Relaxed point defects in AgCuCdGeSe4 (I-4)

Each is one defect in a periodic cell, named by the atoms that it adds and removes. Nearby atoms may have rearranged, and its site needn't be the most stable one. Unless it was free, the lattice is the bulk crystal's, which may come from another functional.

One interstitial O atom (Ag6Cd6Cu6Ge6OSe24, charge -1, atomic moments summing to 0.9 μB), loosely relaxed in r2SCAN:
49
Lattice="2.9434 -8.8303 -5.6965 2.9434 8.8303 -5.6965 8.8303 -2.9434 5.6965" pbc="T T T"
Ag 5.878 -0.08 -11.238
Ge 8.796 -0.011 -8.534
Cd 5.796 -3.026 -8.385
Se 4.255 -4.747 -7.176
Se 7.372 -1.27 -7.061
Se 4.414 1.262 -7.1
Cu 5.822 -5.865 -5.806
Ag 3.06 3.063 -5.787
Ag 8.858 -3.021 -5.725
Cu 5.845 -0.042 -5.674
Ag 8.796 2.932 -5.736
Cu 5.873 5.874 -5.698
Cu 11.737 0.023 -5.633
Se 4.544 -1.562 -4.361
Se 4.65 -7.375 -4.301
Se 7.122 -4.441 -4.338
Se 10.472 -1.508 -4.288
Se 7.09 1.519 -4.331
Se 12.966 -4.394 -4.18
Se 4.629 4.442 -4.236
Ge 5.854 -2.973 -2.95
Cd 2.959 -5.894 -2.881
Cd 8.779 0.024 -2.893
Ge 11.706 -2.903 -2.783
Ge 11.774 2.902 -2.84
Ge 5.903 2.977 -2.831
Cd 8.799 -5.787 -2.715
Cd 3.066 -0.066 -2.698
Se 7.211 -1.657 -1.526
Se 7.422 4.295 -1.528
Se 7.318 -7.601 -1.382
Se 4.433 -4.187 -1.424
Se 1.402 -1.707 -1.352
Se 10.279 1.695 -1.392
Se 4.542 1.697 -1.311
Se 10.35 -10.099 -1.193
Se 10.189 -4.002 -1.231
Ag 11.705 -5.916 -0.216
Cu 8.808 3.051 -0.034
Ag 5.971 0.042 0.192
Cu 8.71 -2.595 0.273
Se 10.105 -7.329 1.409
Se 7.607 -4.559 1.364
Se 4.123 -1.416 1.388
O 7.537 -1.413 1.372
Se 10.432 -1.4 1.484
Se 7.575 1.669 1.494
Ge 8.512 -0.332 2.556
Cd 6.086 -2.745 2.714

One interstitial B atom (Ag6BCd6Cu6Ge6Se24, charge +3), loosely relaxed in r2SCAN:
49
Lattice="2.9434 -8.8303 -5.6965 2.9434 8.8303 -5.6965 8.8303 -2.9434 5.6965" pbc="T T T"
Cd 5.927 -2.906 -8.559
Ge 8.831 0.134 -8.374
Se 7.39 -1.225 -7.083
Se 4.389 1.26 -7.145
Se 4.466 -4.549 -6.988
Cu 5.686 5.475 -6.159
Cu 5.838 0.008 -5.755
Ag 3.106 3.057 -5.734
Cu 5.808 -5.888 -5.568
Ag 8.757 -2.796 -5.557
Ag 8.774 3.092 -5.279
Ag 3.129 8.308 -5.296
Se 4.665 -1.524 -4.366
Se 10.606 -1.471 -4.395
Se 4.623 -7.496 -4.314
Se 12.871 -4.565 -4.26
Se 7.142 -4.383 -4.318
Se 7.065 1.472 -4.304
Se 4.711 4.498 -4.283
Cd 8.851 -0.035 -2.977
Cd 2.981 -5.9 -2.856
Ge 5.895 -2.939 -2.888
Ge 11.764 -2.913 -2.898
Cd 2.999 -0.049 -2.949
Ge 5.802 2.889 -2.862
Cd 8.664 5.248 -2.937
Cd 8.677 -5.721 -2.653
Se 10.234 -10.102 -1.651
Se 1.47 -1.694 -1.488
Se 7.406 -1.719 -1.466
Se 10.37 1.643 -1.505
Se 4.593 -4.31 -1.429
Se 10.352 -4.134 -1.397
Se 4.251 1.753 -1.44
Se 7.21 -7.404 -1.19
Se 7.072 4.135 -1.234
Ag 5.846 0.036 -0.576
Cu 9.07 3.261 -0.503
Cu 8.842 -8.774 -0.156
Ag 11.729 -5.833 -0.012
Cu 8.946 -2.806 -0.022
Se 10.153 -7.391 1.325
Se 10.219 -1.353 1.328
Se 7.77 -4.378 1.37
Se 7.253 1.09 1.67
Se 4.695 -1.207 1.753
B 6.326 -0.405 2.567
Ge 8.901 -5.959 2.769
Ge 9.122 0.014 2.912

One interstitial B atom (Ag6BCd6Cu6Ge6Se24, charge +1), loosely relaxed in r2SCAN:
49
Lattice="2.9434 -8.8303 -5.6965 2.9434 8.8303 -5.6965 8.8303 -2.9434 5.6965" pbc="T T T"
Cd 5.868 -2.733 -8.515
Cd 5.773 3.006 -8.25
Se 7.304 -0.959 -7.254
Se 4.458 -4.541 -7.174
Se 4.221 1.293 -6.994
Cu 5.806 5.469 -5.899
Ag 8.652 -2.621 -5.838
Cu 5.891 -5.852 -5.725
Cu 5.771 -0.019 -5.721
Ag 2.904 3.08 -5.563
Ag 3.057 8.739 -5.62
Ag 8.784 3.059 -5.123
Se 4.166 -6.931 -4.477
Se 7.137 -4.277 -4.391
Se 12.966 -4.283 -4.362
Se 10.469 -1.406 -4.392
Se 4.569 -1.504 -4.266
Se 7.007 1.469 -4.272
Se 4.614 4.435 -4.165
Ge 5.518 -8.773 -3.571
Cd 8.892 -5.76 -3.041
Ge 5.886 -2.928 -2.859
Ge 11.724 -2.826 -2.914
Cd 8.806 0.031 -2.892
B 8.467 -9.418 -2.776
Cd 2.98 0.015 -2.756
Ge 5.778 2.869 -2.725
Cd 9.143 5.105 -2.558
Se 7.502 -7.86 -1.958
Se 10.116 -9.913 -1.655
Se 10.308 -4.132 -1.484
Se 10.372 1.718 -1.48
Se 7.286 -1.595 -1.417
Se 4.67 -4.335 -1.312
Se 1.521 -1.742 -1.332
Se 4.461 1.551 -1.183
Se 7.082 4.177 -1.189
Cu 8.936 3.095 -0.217
Ag 11.797 -5.812 -0.143
Cu 8.887 -2.773 -0.13
Cu 8.892 -8.724 0.094
Ag 6.059 -0.246 0.523
Se 7.888 -4.49 1.326
Se 7.732 1.551 1.257
Se 10.267 -7.323 1.403
Se 10.117 -1.457 1.439
Se 4.707 -1.981 1.796
Ge 8.997 -5.961 2.823
Ge 8.939 0.139 2.75

One interstitial B atom (Ag6BCd6Cu6Ge6Se24, charge -1), loosely relaxed in r2SCAN:
49
Lattice="2.9434 -8.8303 -5.6965 2.9434 8.8303 -5.6965 8.8303 -2.9434 5.6965" pbc="T T T"
Cd 5.951 -2.909 -8.648
Se 4.603 -4.629 -7.129
Se 7.415 -1.254 -7.139
Se 4.483 1.308 -7.138
Ag 3.113 -2.942 -5.841
Cu 5.987 0.066 -5.728
Cu 6.011 -5.854 -5.596
Ag 8.95 -2.814 -5.644
Ag 3.065 2.791 -5.53
Se 4.704 -7.442 -4.386
Se 13.041 -4.306 -4.354
Se 4.782 -1.529 -4.36
Se 4.732 4.406 -4.369
Se 7.307 -4.373 -4.257
Se 10.616 -1.328 -4.257
Se 7.225 1.538 -4.286
Cd 2.979 -5.9 -3.035
Ge 5.946 -8.839 -2.874
Ge 5.936 -3.01 -2.888
Ge 11.823 -2.872 -2.866
Ge 5.955 2.999 -2.864
Cd 8.748 -0.035 -2.78
Cd 3.083 -0.345 -2.714
Ge 11.651 2.599 -2.746
Cd 8.742 -5.826 -2.473
Se 10.458 -9.914 -1.598
Se 4.343 1.795 -1.584
Se 4.432 -4.23 -1.494
Se 7.413 4.391 -1.514
Se 10.439 -4.134 -1.363
Se 1.393 -1.803 -1.379
Se 7.323 -1.786 -1.37
Se 7.243 -7.617 -1.253
Se 9.678 1.144 -0.541
Ag 5.545 -0.171 -0.427
Cu 8.996 -8.746 -0.078
Cu 3.014 -2.921 -0.06
Cu 8.903 -2.931 0.027
Ag 5.894 -5.709 0.065
Cu 8.527 3.135 0.195
B 8.513 1.091 1.082
Se 6.72 1.773 1.07
Se 10.261 -7.259 1.272
Se 7.742 -4.519 1.373
Se 4.261 -1.482 1.413
Se 10.337 -1.762 1.534
Cd 6.16 -2.918 2.699
Ge 9.195 -0.023 2.691
Ag 8.827 -2.876 5.483

One interstitial B atom (Ag6BCd6Cu6Ge6Se24, atomic moments summing to 0.7 μB), loosely relaxed in r2SCAN:
49
Lattice="2.9434 -8.8303 -5.6965 2.9434 8.8303 -5.6965 8.8303 -2.9434 5.6965" pbc="T T T"
Cd 5.934 -2.633 -8.569
Cd 5.77 3 -8.328
Se 7.369 -0.888 -7.283
Se 4.602 -4.404 -7.211
Se 4.237 1.308 -7.024
Cu 5.807 5.456 -5.954
Ag 8.65 -2.614 -5.875
Cu 5.928 -5.788 -5.782
Ag 3.014 -2.903 -5.824
Cu 5.794 0.014 -5.754
Ag 2.907 3.095 -5.578
Ag 3.094 8.723 -5.602
Cu 11.783 0.054 -5.546
Ag 8.704 3.138 -5.079
Se 4.173 -6.878 -4.569
Se 7.193 -4.287 -4.366
Se 12.956 -4.251 -4.383
Se 4.622 -1.498 -4.28
Se 10.396 -1.417 -4.318
Se 7.002 1.474 -4.252
Se 4.625 4.45 -4.196
Ge 5.606 -8.671 -3.577
Cd 8.945 -5.819 -3.057
Ge 5.917 -2.934 -2.87
Ge 11.705 -2.842 -2.895
Cd 2.991 0.012 -2.799
Cd 8.755 0.031 -2.818
B 8.418 -9.48 -2.721
Ge 5.728 2.858 -2.721
Cd 9.029 5.114 -2.566
Se 7.536 -7.864 -1.927
Se 9.919 -10.11 -1.568
Se 10.324 -4.175 -1.465
Se 10.363 1.726 -1.48
Se 4.658 -4.352 -1.366
Se 1.524 -1.754 -1.364
Se 7.271 -1.618 -1.365
Se 4.447 1.523 -1.177
Se 7.038 4.138 -1.172
Cu 8.928 3.086 -0.204
Cu 8.911 -2.794 -0.128
Ag 6.118 -0.273 0.622
Se 7.838 -4.457 1.334
Se 7.785 1.527 1.293
Se 10.23 -7.314 1.362
Se 10.181 -1.484 1.401
Se 4.599 -1.955 1.753
Ge 8.964 -5.944 2.797
Ge 8.975 0.078 2.879

One interstitial B atom (Ag6BCd6Cu6Ge6Se24, charge +2, atomic moments summing to 0.7 μB), loosely relaxed in r2SCAN:
49
Lattice="2.9434 -8.8303 -5.6965 2.9434 8.8303 -5.6965 8.8303 -2.9434 5.6965" pbc="T T T"
Cd 5.944 -2.869 -8.569
Ge 8.838 0.09 -8.438
Se 7.365 -1.234 -7.071
Se 4.396 1.269 -7.141
Se 4.493 -4.482 -7.022
Cu 5.697 5.488 -6.153
Cu 5.834 0.009 -5.744
Ag 3.095 3.063 -5.72
Cu 5.812 -5.836 -5.623
Ag 8.737 -2.795 -5.54
Ag 8.777 3.094 -5.299
Ag 3.109 8.389 -5.307
Se 4.611 -7.432 -4.352
Se 10.594 -1.465 -4.383
Se 12.88 -4.538 -4.276
Se 7.16 -4.405 -4.286
Se 4.662 -1.522 -4.339
Se 7.068 1.474 -4.307
Se 4.714 4.499 -4.288
Cd 8.847 -0.023 -2.967
Cd 2.983 -5.902 -2.88
Ge 5.908 -2.94 -2.885
Ge 11.769 -2.906 -2.891
Cd 2.974 -0.051 -2.949
Ge 5.8 2.888 -2.863
Cd 8.73 5.281 -2.815
Cd 8.723 -5.778 -2.653
Se 10.164 -10.119 -1.608
Se 1.46 -1.687 -1.466
Se 7.409 -1.712 -1.461
Se 10.372 1.652 -1.5
Se 4.245 1.75 -1.45
Se 4.588 -4.306 -1.437
Se 10.369 -4.147 -1.402
Se 7.196 -7.405 -1.218
Se 7.051 4.12 -1.214
Ag 5.834 0.037 -0.553
Cu 9.06 3.261 -0.499
Cu 8.798 -8.766 -0.153
Ag 11.739 -5.841 0.013
Cu 8.942 -2.836 -0.039
Se 10.142 -7.39 1.336
Se 10.245 -1.395 1.292
Se 7.754 -4.376 1.383
Se 4.76 -1.295 1.685
Se 7.234 1.079 1.694
B 6.329 -0.473 2.533
Ge 8.906 -5.947 2.77
Ge 9.133 -0.027 2.929

One interstitial Ni atom (Ag6Cd6Cu6Ge6NiSe24, charge +2, atomic moments summing to 1.8 μB), loosely relaxed in r2SCAN:
49
Lattice="2.9434 -8.8303 -5.6965 2.9434 8.8303 -5.6965 8.8303 -2.9434 5.6965" pbc="T T T"
Cd 5.846 -2.993 -8.611
Ge 8.594 -0.054 -8.551
Cd 5.843 2.953 -8.546
Se 4.411 -4.647 -7.065
Se 7.256 -1.314 -7.073
Se 4.369 1.25 -7.113
Cu 5.874 -5.934 -5.696
Ag 2.955 -2.977 -5.67
Ag 14.592 -2.956 -5.712
Ag 8.769 -2.93 -5.693
Cu 5.829 0.005 -5.694
Cu 11.728 -0.004 -5.691
Ag 3.01 2.998 -5.718
Ag 8.805 2.994 -5.639
Se 4.539 -7.398 -4.357
Se 7.102 -4.408 -4.323
Se 12.964 -4.429 -4.323
Se 4.636 -1.532 -4.31
Se 10.49 -1.53 -4.334
Se 7.131 1.471 -4.331
Se 4.687 4.427 -4.318
Ni 8.799 -8.6 -3.055
Ge 5.882 -2.958 -2.855
Ge 11.766 -2.943 -2.872
Cd 2.969 -0.066 -2.859
Cd 8.827 -0.012 -2.877
Ge 5.87 2.911 -2.883
Cd 8.809 5.624 -2.85
Cd 8.814 -5.721 -2.831
Ge 11.769 2.913 -2.832
Se 10.21 -10.02 -1.573
Se 7.249 -7.643 -1.474
Se 4.444 -4.21 -1.41
Se 10.379 -4.204 -1.376
Se 1.403 -1.657 -1.381
Se 7.357 -1.726 -1.414
Se 4.416 1.677 -1.43
Se 10.307 1.669 -1.399
Se 7.236 4.156 -1.356
Ag 5.889 -0.024 -0.128
Cu 2.978 -2.899 -0.045
Cu 8.869 -2.946 -0.023
Cu 8.786 2.931 -0.045
Se 10.181 -1.48 1.333
Se 10.058 -7.336 1.381
Se 7.637 -4.467 1.367
Se 7.602 1.368 1.443
Se 4.233 -1.4 1.513
Ge 9.013 -0.073 2.828

One interstitial Ni atom (Ag6Cd6Cu6Ge6NiSe24, charge +4), relaxed in r2SCAN:
49
Lattice="2.9434 -8.8303 -5.6965 2.9434 8.8303 -5.6965 8.8303 -2.9434 5.6965" pbc="T T T"
Cd 5.862 -2.958 -8.574
Ge 8.847 -0.024 -8.545
Se 7.384 -1.275 -7.119
Se 4.485 1.234 -7.144
Se 4.411 -4.58 -6.971
Ag 3.079 2.874 -5.819
Cu 5.911 -5.886 -5.669
Ag 8.815 -2.941 -5.726
Cu 5.934 -0.016 -5.71
Cu 11.745 -0.004 -5.689
Ag 2.934 8.798 -5.678
Ag 2.916 -2.94 -5.619
Se 4.674 -7.427 -4.329
Se 7.141 -4.352 -4.302
Se 12.992 -4.398 -4.314
Se 4.662 -1.492 -4.329
Se 10.505 -1.514 -4.31
Se 7.171 1.526 -4.345
Se 4.631 4.382 -4.313
Cd 3.01 -5.88 -2.92
Ge 11.776 -2.926 -2.852
Cd 8.736 -0.088 -2.921
Cd 3.039 0.026 -2.875
Ge 5.928 2.95 -2.871
Cd 8.795 -5.776 -2.786
Ge 5.87 -2.941 -2.841
Se 7.358 -7.572 -1.407
Se 4.436 -4.207 -1.397
Se 10.371 -4.187 -1.358
Se 7.297 -1.693 -1.366
Se 1.491 -1.629 -1.387
Se 10.226 1.617 -1.376
Se 4.445 1.739 -1.42
Se 7.351 4.26 -1.425
Se 10.315 -10.092 -1.335
Ag 5.796 -0.011 -0.061
Ag 5.928 -5.87 -0.038
Cu 2.933 -2.951 -0.018
Cu 8.82 -2.944 -0.03
Cu 8.744 2.964 -0.038
Ni 9.706 0.868 0.825
Se 10.064 -7.344 1.416
Se 7.608 -4.458 1.402
Se 4.199 -1.466 1.384
Se 10.02 -1.407 1.384
Se 7.496 1.377 1.388
Cd 5.934 -2.918 2.791
Ge 8.886 -5.862 2.875
Ge 8.846 0.046 3.01

One interstitial Ni atom (Ag6Cd6Cu6Ge6NiSe24), loosely relaxed in r2SCAN:
49
Lattice="2.9434 -8.8303 -5.6965 2.9434 8.8303 -5.6965 8.8303 -2.9434 5.6965" pbc="T T T"
Cd 6.055 -2.993 -8.532
Se 7.388 -1.201 -7.091
Se 4.386 1.303 -7.106
Se 4.602 -4.63 -6.982
Ag 8.874 -2.897 -5.755
Cu 5.835 0.01 -5.701
Ag 14.647 -3.043 -5.61
Ag 2.923 2.933 -5.628
Cu 6.059 -5.991 -5.535
Se 4.707 4.37 -4.365
Se 4.61 -7.411 -4.303
Se 7.191 -4.315 -4.306
Se 4.585 -1.513 -4.335
Se 10.546 -1.451 -4.34
Se 7.142 1.482 -4.322
Se 12.919 -4.502 -4.192
Ni 12.188 -6.683 -3.069
Cd 2.934 -5.839 -2.883
Cd 8.84 -5.848 -2.877
Ge 5.88 -2.916 -2.885
Cd 2.931 -0.03 -2.864
Cd 8.848 0.02 -2.881
Ge 5.925 2.946 -2.875
Ge 5.907 -8.802 -2.839
Ge 11.745 -2.886 -2.841
Se 4.429 1.706 -1.46
Se 7.353 -7.539 -1.402
Se 4.463 -4.179 -1.423
Se 10.276 -4.117 -1.391
Se 1.424 -1.678 -1.376
Se 7.353 -1.686 -1.438
Se 10.357 1.67 -1.407
Se 7.348 4.208 -1.414
Se 10.374 -10.075 -1.348
Ag 11.799 -5.872 -0.277
Ag 5.766 -0.101 -0.176
Cu 8.875 -8.764 -0.006
Ag 5.879 -5.883 -0.011
Cu 2.984 -2.909 -0.039
Cu 8.759 -2.943 0.036
Cu 8.808 2.863 -0.045
Se 10.134 -7.243 1.347
Se 7.414 1.448 1.28
Se 7.539 -4.451 1.419
Se 10.064 -1.489 1.395
Se 4.201 -1.44 1.422
Ge 8.84 -5.884 2.838
Cd 5.913 -2.901 2.884
Ge 8.862 -0.027 2.854

One interstitial Ni atom (Ag6Cd6Cu6Ge6NiSe24, charge +1, atomic moments summing to 0.9 μB), relaxed in r2SCAN:
49
Lattice="2.9434 -8.8303 -5.6965 2.9434 8.8303 -5.6965 8.8303 -2.9434 5.6965" pbc="T T T"
Cd 6.146 -2.979 -8.517
Se 7.407 -1.178 -7.062
Se 4.386 1.295 -7.096
Se 4.551 -4.621 -7.034
Ag 14.661 -3.002 -5.655
Ag 8.874 -2.894 -5.734
Cu 5.835 0.019 -5.69
Cu 6.015 -5.972 -5.566
Se 4.723 4.347 -4.353
Se 4.608 -7.411 -4.298
Se 7.152 -4.298 -4.334
Se 4.59 -1.516 -4.344
Se 10.577 -1.475 -4.346
Se 7.158 1.472 -4.312
Se 12.985 -4.493 -4.184
Ni 12.188 -6.677 -3.21
Cd 2.942 -5.849 -2.866
Cd 8.763 -5.807 -2.866
Ge 5.861 -2.916 -2.873
Cd 2.938 -0.057 -2.862
Cd 8.872 0.001 -2.883
Ge 5.94 2.918 -2.861
Ge 5.916 -8.799 -2.838
Ge 11.753 -2.892 -2.822
Se 10.378 -10.038 -1.37
Se 7.354 -7.542 -1.393
Se 4.456 -4.179 -1.411
Se 10.275 -4.133 -1.404
Se 1.426 -1.684 -1.366
Se 7.344 -1.675 -1.444
Se 4.418 1.707 -1.445
Se 10.321 1.703 -1.4
Se 7.351 4.217 -1.4
Ag 11.78 -5.869 -0.227
Ag 5.725 -0.124 -0.164
Cu 8.877 -8.762 -0.001
Ag 5.872 -5.883 -0.014
Cu 2.976 -2.909 -0.025
Cu 8.755 -2.943 0.01
Ag 11.753 0.037 0.019
Cu 8.736 2.895 0.035
Se 10.106 -1.503 1.349
Se 7.366 1.428 1.325
Se 10.129 -7.26 1.372
Se 7.556 -4.461 1.403
Se 4.199 -1.465 1.446
Ge 8.839 -5.882 2.849
Ge 8.935 -0.086 2.84
Cd 5.946 -2.922 2.866

One interstitial Ni atom (Ag6Cd6Cu6Ge6NiSe24, charge +3, atomic moments summing to 0.9 μB), loosely relaxed in r2SCAN:
49
Lattice="2.9434 -8.8303 -5.6965 2.9434 8.8303 -5.6965 8.8303 -2.9434 5.6965" pbc="T T T"
Cd 5.865 -2.968 -8.574
Se 7.389 -1.273 -7.128
Se 4.482 1.217 -7.144
Se 4.411 -4.593 -6.98
Ag 3.083 2.89 -5.828
Cu 5.913 -5.881 -5.658
Ag 8.83 -2.931 -5.727
Cu 5.939 -0.024 -5.714
Cu 11.752 -0.002 -5.695
Ag 2.935 8.782 -5.674
Ag 2.924 -2.944 -5.614
Se 4.658 -7.419 -4.332
Se 12.992 -4.417 -4.316
Se 7.149 -4.344 -4.303
Se 4.664 -1.494 -4.322
Se 10.518 -1.513 -4.308
Se 7.168 1.524 -4.344
Se 4.636 4.387 -4.322
Ge 5.9 -8.844 -2.859
Cd 3.002 -5.882 -2.909
Ge 11.777 -2.939 -2.857
Cd 8.745 -0.077 -2.919
Cd 3.045 0.014 -2.856
Ge 5.92 2.956 -2.88
Cd 8.782 -5.763 -2.764
Ge 5.869 -2.944 -2.838
Se 7.358 -7.579 -1.41
Se 4.436 -4.206 -1.398
Se 7.308 -1.695 -1.37
Se 1.489 -1.64 -1.39
Se 10.238 1.63 -1.394
Se 4.444 1.753 -1.421
Se 7.345 4.259 -1.437
Se 10.32 -10.094 -1.337
Se 10.372 -4.176 -1.343
Ag 5.796 -0.011 -0.072
Ag 5.93 -5.871 -0.042
Cu 2.941 -2.941 -0.018
Cu 8.821 -2.941 -0.013
Cu 8.73 2.955 -0.044
Ni 9.683 0.858 0.827
Se 10.064 -7.345 1.418
Se 7.601 -4.46 1.4
Se 4.202 -1.461 1.389
Se 10.04 -1.423 1.401
Se 7.465 1.403 1.4
Cd 5.931 -2.914 2.797
Ge 8.879 -5.86 2.869
Ge 8.833 0.046 2.997

One interstitial Fe atom (Ag6Cd6Cu6FeGe6Se24, charge +2, atomic moments summing to 3.7 μB), relaxed in r2SCAN:
49
Lattice="2.9434 -8.8303 -5.6965 2.9434 8.8303 -5.6965 8.8303 -2.9434 5.6965" pbc="T T T"
Ag 5.851 -0.128 -11.299
Cd 5.888 -2.961 -8.589
Ge 8.606 0.017 -8.555
Se 7.288 -1.255 -7.066
Se 4.386 1.283 -7.113
Se 4.45 -4.61 -7.043
Cu 5.908 -5.917 -5.688
Ag 8.796 -2.878 -5.687
Cu 5.817 0.024 -5.689
Ag 3.013 3.025 -5.717
Ag 2.949 -2.985 -5.649
Ag 8.782 3.043 -5.531
Se 4.539 -7.351 -4.359
Se 12.949 -4.462 -4.295
Se 7.134 -4.379 -4.33
Se 4.646 -1.529 -4.309
Se 10.536 -1.497 -4.344
Se 7.13 1.469 -4.308
Se 4.693 4.435 -4.312
Fe 8.796 -8.805 -2.935
Cd 2.89 -5.831 -2.858
Ge 5.903 -2.946 -2.852
Ge 11.794 -2.918 -2.871
Cd 2.985 -0.057 -2.852
Cd 8.853 -0.012 -2.883
Ge 5.878 2.928 -2.875
Cd 8.861 -5.653 -2.835
Ge 11.765 2.923 -2.826
Cd 8.824 5.644 -2.83
Se 10.352 -10.092 -1.476
Se 7.255 -7.537 -1.472
Se 4.476 -4.218 -1.42
Se 10.41 -4.161 -1.351
Se 1.439 -1.683 -1.391
Se 7.376 -1.71 -1.413
Se 4.432 1.687 -1.42
Se 10.297 1.682 -1.393
Se 7.241 4.182 -1.348
Cu 8.796 -8.818 -0.101
Cu 2.997 -2.941 -0.06
Ag 5.913 -0.009 -0.131
Cu 8.893 -2.902 -0.01
Cu 8.754 2.92 -0.036
Se 10.028 -7.331 1.367
Se 7.658 -4.422 1.384
Se 10.207 -1.453 1.354
Se 4.208 -1.386 1.48
Se 7.569 1.356 1.503
Ge 9.052 -0.042 2.859

One interstitial Fe atom (Ag6Cd6Cu6FeGe6Se24, charge +4, atomic moments summing to 3.7 μB), relaxed in r2SCAN:
49
Lattice="2.9434 -8.8303 -5.6965 2.9434 8.8303 -5.6965 8.8303 -2.9434 5.6965" pbc="T T T"
Ag 5.887 -0.001 -11.291
Cd 5.893 -2.899 -8.636
Se 7.381 -1.245 -7.153
Se 4.469 -4.554 -7.062
Se 4.416 1.262 -7.138
Cu 5.895 0.002 -5.772
Cu 5.984 -5.874 -5.724
Ag 8.804 -2.908 -5.746
Fe 8.865 -5.858 -5.609
Ag 2.981 -2.961 -5.622
Cu 11.776 -0.014 -5.637
Se 7.184 1.489 -4.404
Se 4.603 4.392 -4.418
Se 4.699 -7.365 -4.328
Se 7.266 -4.466 -4.272
Se 12.969 -4.392 -4.34
Se 4.702 -1.478 -4.322
Se 10.503 -1.53 -4.309
Ge 5.908 2.953 -3.069
Cd 2.797 -0.179 -2.998
Ge 5.915 -8.813 -2.86
Cd 2.957 -5.887 -2.908
Cd 8.844 0.002 -2.893
Ge 11.769 -2.95 -2.847
Ge 5.883 -2.855 -2.765
Ge 11.747 2.94 -2.816
Cd 8.861 -5.865 -2.528
Se 4.494 1.704 -1.485
Se 7.311 4.235 -1.5
Se 4.445 -4.182 -1.425
Se 7.382 -1.649 -1.355
Se 10.276 1.696 -1.393
Se 10.391 -10.017 -1.305
Se 7.326 -7.616 -1.319
Se 10.39 -4.143 -1.277
Se 1.405 -1.674 -1.348
Ag 5.906 -5.836 -0.058
Ag 11.772 -0.014 -0.12
Cu 8.741 2.957 -0.064
Cu 2.942 -2.94 -0.049
Ag 5.89 0.005 0.03
Cu 8.835 -2.905 0.06
Se 10.066 -7.3 1.418
Se 7.574 -4.449 1.399
Se 4.197 -1.456 1.383
Se 10.107 -1.369 1.385
Se 7.5 1.55 1.429
Cd 6.094 -2.719 2.716
Ge 8.939 -0.007 2.961

One interstitial Fe atom (Ag6Cd6Cu6FeGe6Se24, atomic moments summing to 2.1 μB), relaxed in r2SCAN:
49
Lattice="2.9434 -8.8303 -5.6965 2.9434 8.8303 -5.6965 8.8303 -2.9434 5.6965" pbc="T T T"
Cd 6.202 -2.958 -8.54
Se 7.414 -1.138 -7.069
Se 4.38 1.366 -7.062
Se 4.665 -4.558 -7.031
Ag 8.84 -2.863 -5.697
Cu 5.817 0.04 -5.685
Ag 8.843 2.898 -5.722
Cu 6.014 -5.984 -5.552
Ag 2.881 8.636 -5.572
Se 4.725 4.338 -4.385
Se 4.597 -7.428 -4.315
Se 7.175 -4.329 -4.309
Se 4.593 -1.529 -4.349
Se 10.534 -1.408 -4.336
Se 7.161 1.477 -4.298
Se 12.935 -4.576 -4.107
Fe 12.017 -6.703 -3.114
Cd 2.946 -5.844 -2.879
Cd 8.876 -5.801 -2.89
Ge 5.885 -2.923 -2.885
Cd 2.954 -0.068 -2.859
Ge 5.937 2.941 -2.869
Ge 5.934 -8.779 -2.846
Ge 11.763 -2.834 -2.83
Cd 8.862 0.032 -2.842
Se 4.411 1.718 -1.47
Se 7.411 -7.528 -1.439
Se 4.486 -4.197 -1.421
Se 10.28 -4.09 -1.381
Se 1.441 -1.707 -1.382
Se 7.348 -1.688 -1.437
Se 10.331 1.712 -1.374
Se 7.311 4.287 -1.434
Se 10.382 -10.157 -1.295
Ag 11.794 -5.878 -0.315
Ag 5.701 -0.139 -0.217
Cu 8.745 2.962 -0.066
Cu 8.899 -8.772 -0.017
Cu 2.999 -2.932 -0.045
Cu 8.749 -2.947 0.042
Ag 11.678 0.017 0.107
Se 7.329 1.485 1.155
Se 10.163 -7.253 1.331
Se 7.55 -4.485 1.404
Se 4.195 -1.456 1.426
Se 10.064 -1.533 1.426
Ge 8.849 -5.915 2.836
Cd 5.944 -2.918 2.843
Ge 8.873 -0.103 2.912

One interstitial Fe atom (Ag6Cd6Cu6FeGe6Se24, charge +1, atomic moments summing to 2.9 μB), loosely relaxed in r2SCAN:
49
Lattice="2.9434 -8.8303 -5.6965 2.9434 8.8303 -5.6965 8.8303 -2.9434 5.6965" pbc="T T T"
Cd 6.175 -2.949 -8.497
Se 4.601 -4.639 -7.064
Se 4.386 1.315 -7.081
Se 7.418 -1.155 -7.044
Ag 3.02 -3.001 -5.786
Ag 8.899 -2.881 -5.741
Cu 5.833 0.038 -5.68
Ag 8.839 2.938 -5.659
Cu 6.013 -6.006 -5.544
Se 7.126 -4.27 -4.382
Se 4.711 4.359 -4.353
Se 4.586 -7.417 -4.288
Se 4.595 -1.475 -4.306
Se 10.566 -1.445 -4.34
Se 7.146 1.488 -4.295
Se 12.986 -4.516 -4.176
Fe 11.879 -6.48 -2.942
Cd 8.665 -5.822 -2.936
Ge 5.872 -2.909 -2.872
Ge 11.792 -2.854 -2.859
Cd 2.903 -0.004 -2.86
Cd 8.863 0.03 -2.861
Ge 5.923 2.939 -2.85
Ge 5.915 -8.796 -2.844
Cd 2.956 -5.83 -2.841
Se 10.383 -4.266 -1.49
Se 7.421 -1.745 -1.451
Se 10.366 -10.097 -1.359
Se 7.348 -7.535 -1.395
Se 4.491 -4.186 -1.397
Se 1.458 -1.702 -1.382
Se 4.426 1.695 -1.437
Se 10.323 1.718 -1.39
Se 7.346 4.242 -1.426
Ag 5.755 -0.194 -0.261
Cu 8.886 -8.776 -0.035
Cu 8.879 -3.051 -0.039
Cu 2.998 -2.929 -0.024
Ag 11.75 0.046 0.025
Cu 8.739 2.91 0.003
Ag 11.751 5.789 0.023
Se 7.302 1.444 1.232
Se 10.072 -1.469 1.333
Se 10.114 -7.292 1.385
Se 7.59 -4.452 1.403
Se 4.2 -1.441 1.419
Cd 5.929 -2.923 2.83
Ge 8.843 -0.072 2.826
Ge 8.843 -5.884 2.853
